Relaxed structures: Cs3Na3As2

In Cs3Na3As2, a fraction x of the Cs atoms was replaced by Rb. Every composition used one cell of 8 atoms with 3 of these sites, and the atoms and the lattice relaxed.

Cs3Na3As2 (R-3m), relaxed in HSE06 (our DFT code):
{"group": "R-3m", "cell": {"a": 6.754, "c": 24.933}, "sites": [["As", "6c", 0, 0, 0.25], ["Cs", "3a", 0, 0, 0], ["Cs", "6c", 0, 0, 0.3937], ["Na", "9d", 0, 0.5, 0.5]]}

Cs3Na3As2 (R-3m), relaxed in LDA (Quantum ESPRESSO):
{"group": "R-3m", "cell": {"a": 6.439, "c": 24.366}, "sites": [["As", "6c", 0, 0, 0.2525], ["Cs", "3a", 0, 0, 0], ["Cs", "6c", 0, 0, 0.3939], ["Na", "9d", 0, 0.5, 0.5]]}

Cs3Na3As2 (R-3m), relaxed in r2SCAN+SOC (our DFT code):
{"group": "R-3m", "cell": {"a": 6.73, "c": 24.965}, "sites": [["As", "6c", 0, 0, 0.2498], ["Cs", "3a", 0, 0, 0], ["Cs", "6c", 0, 0, 0.3934], ["Na", "9d", 0, 0.5, 0.5]]}

Cs3Na3As2 (R-3m), relaxed in OFR2 (VASP):
{"group": "R-3m", "cell": {"a": 6.637, "c": 24.794}, "sites": [["As", "6c", 0, 0, 0.2509], ["Cs", "3a", 0, 0, 0], ["Cs", "6c", 0, 0, 0.3932], ["Na", "9d", 0, 0.5, 0.5]]}

Cs3Na3As2 (R-3m), relaxed in N12-SX (VASP):
{"group": "R-3m", "cell": {"a": 6.686, "c": 24.712}, "sites": [["As", "6c", 0, 0, 0.2509], ["Cs", "3a", 0, 0, 0], ["Cs", "6c", 0, 0, 0.3958], ["Na", "9d", 0, 0.5, 0.5]]}

Cs2RbNa3As2 (R-3m), unstable to distortion according to a learned potential, relaxed in PBEsol (our DFT code):
{"group": "R-3m", "cell": {"a": 6.601, "c": 24.612}, "sites": [["As", "6c", 0, 0, 0.2524], ["Cs", "6c", 0, 0, 0.3942], ["Na", "9d", 0, 0.5, 0.5], ["Rb", "3a", 0, 0, 0]]}

Cs2RbNa3As2 (R-3m), unstable to distortion according to a learned potential, relaxed in r2SCAN (our DFT code):
{"group": "R-3m", "cell": {"a": 6.692, "c": 24.901}, "sites": [["As", "6c", 0, 0, 0.2504], ["Cs", "6c", 0, 0, 0.3934], ["Na", "9d", 0, 0.5, 0.5], ["Rb", "3a", 0, 0, 0]]}

Cs2RbNa3As2 (R-3m), unstable to distortion according to a learned potential, relaxed in LDA (Quantum ESPRESSO):
{"group": "R-3m", "cell": {"a": 6.426, "c": 24.236}, "sites": [["As", "6c", 0, 0, 0.2531], ["Cs", "6c", 0, 0, 0.3944], ["Na", "9d", 0, 0.5, 0.5], ["Rb", "3a", 0, 0, 0]]}

Cs2RbNa3As2 (R-3m), unstable to distortion according to a learned potential, relaxed in r2SCAN+SOC (our DFT code):
{"group": "R-3m", "cell": {"a": 6.691, "c": 24.899}, "sites": [["As", "6c", 0, 0, 0.2504], ["Cs", "6c", 0, 0, 0.3934], ["Na", "9d", 0, 0.5, 0.5], ["Rb", "3a", 0, 0, 0]]}

Cs2RbNa3As2 (R-3m), unstable to distortion according to a learned potential, relaxed in OFR2 (VASP):
{"group": "R-3m", "cell": {"a": 6.605, "c": 24.689}, "sites": [["As", "6c", 0, 0, 0.2515], ["Cs", "6c", 0, 0, 0.3934], ["Na", "9d", 0, 0.5, 0.5], ["Rb", "3a", 0, 0, 0]]}

Cs2RbNa3As2 (R-3m), unstable to distortion according to a learned potential, relaxed in N12-SX (VASP):
{"group": "R-3m", "cell": {"a": 6.638, "c": 24.656}, "sites": [["As", "6c", 0, 0, 0.2516], ["Cs", "6c", 0, 0, 0.3956], ["Na", "9d", 0, 0.5, 0.5], ["Rb", "3a", 0, 0, 0]]}

CsRb2Na3As2 (R-3m), relaxed in PBEsol (our DFT code):
{"group": "R-3m", "cell": {"a": 6.456, "c": 24.598}, "sites": [["As", "6c", 0, 0, 0.2539], ["Cs", "3a", 0, 0, 0], ["Na", "9d", 0, 0.5, 0.5], ["Rb", "6c", 0, 0, 0.3923]]}

CsRb2Na3As2 (R-3m), relaxed in r2SCAN (our DFT code):
{"group": "R-3m", "cell": {"a": 6.526, "c": 24.867}, "sites": [["As", "6c", 0, 0, 0.2521], ["Cs", "3a", 0, 0, 0], ["Na", "9d", 0, 0.5, 0.5], ["Rb", "6c", 0, 0, 0.3913]]}

CsRb2Na3As2 (R-3m), relaxed in LDA (Quantum ESPRESSO):
{"group": "R-3m", "cell": {"a": 6.275, "c": 24.258}, "sites": [["As", "6c", 0, 0, 0.2545], ["Cs", "3a", 0, 0, 0], ["Na", "9d", 0, 0.5, 0.5], ["Rb", "6c", 0, 0, 0.3923]]}

CsRb2Na3As2 (R-3m), relaxed in r2SCAN+SOC (our DFT code):
{"group": "R-3m", "cell": {"a": 6.527, "c": 24.865}, "sites": [["As", "6c", 0, 0, 0.2521], ["Cs", "3a", 0, 0, 0], ["Na", "9d", 0, 0.5, 0.5], ["Rb", "6c", 0, 0, 0.3913]]}

Rb3Na3As2 (R-3m), relaxed in PBEsol (our DFT code):
{"group": "R-3m", "cell": {"a": 6.415, "c": 24.551}, "sites": [["As", "6c", 0, 0, 0.2544], ["Na", "9d", 0, 0.5, 0.5], ["Rb", "3a", 0, 0, 0], ["Rb", "6c", 0, 0, 0.3922]]}

Rb3Na3As2 (R-3m), relaxed in r2SCAN (our DFT code):
{"group": "R-3m", "cell": {"a": 6.472, "c": 24.81}, "sites": [["As", "6c", 0, 0, 0.2528], ["Na", "9d", 0, 0.5, 0.5], ["Rb", "3a", 0, 0, 0], ["Rb", "6c", 0, 0, 0.3912]]}

Rb3Na3As2 (R-3m), relaxed in LDA (Quantum ESPRESSO):
{"group": "R-3m", "cell": {"a": 6.24, "c": 24.182}, "sites": [["As", "6c", 0, 0, 0.2551], ["Na", "9d", 0, 0.5, 0.5], ["Rb", "3a", 0, 0, 0], ["Rb", "6c", 0, 0, 0.3923]]}

Rb3Na3As2 (R-3m), relaxed in r2SCAN+SOC (our DFT code):
{"group": "R-3m", "cell": {"a": 6.472, "c": 24.81}, "sites": [["As", "6c", 0, 0, 0.2528], ["Na", "9d", 0, 0.5, 0.5], ["Rb", "3a", 0, 0, 0], ["Rb", "6c", 0, 0, 0.3912]]}

Rb3Na3As2 (R-3m), relaxed in OFR2 (VASP):
{"group": "R-3m", "cell": {"a": 6.396, "c": 24.518}, "sites": [["As", "6c", 0, 0, 0.2539], ["Na", "9d", 0, 0.5, 0.5], ["Rb", "3a", 0, 0, 0], ["Rb", "6c", 0, 0, 0.3919]]}

Rb3Na3As2 (R-3m), relaxed in N12-SX (VASP):
{"group": "R-3m", "cell": {"a": 6.407, "c": 24.619}, "sites": [["As", "6c", 0, 0, 0.254], ["Na", "9d", 0, 0.5, 0.5], ["Rb", "3a", 0, 0, 0], ["Rb", "6c", 0, 0, 0.3932]]}
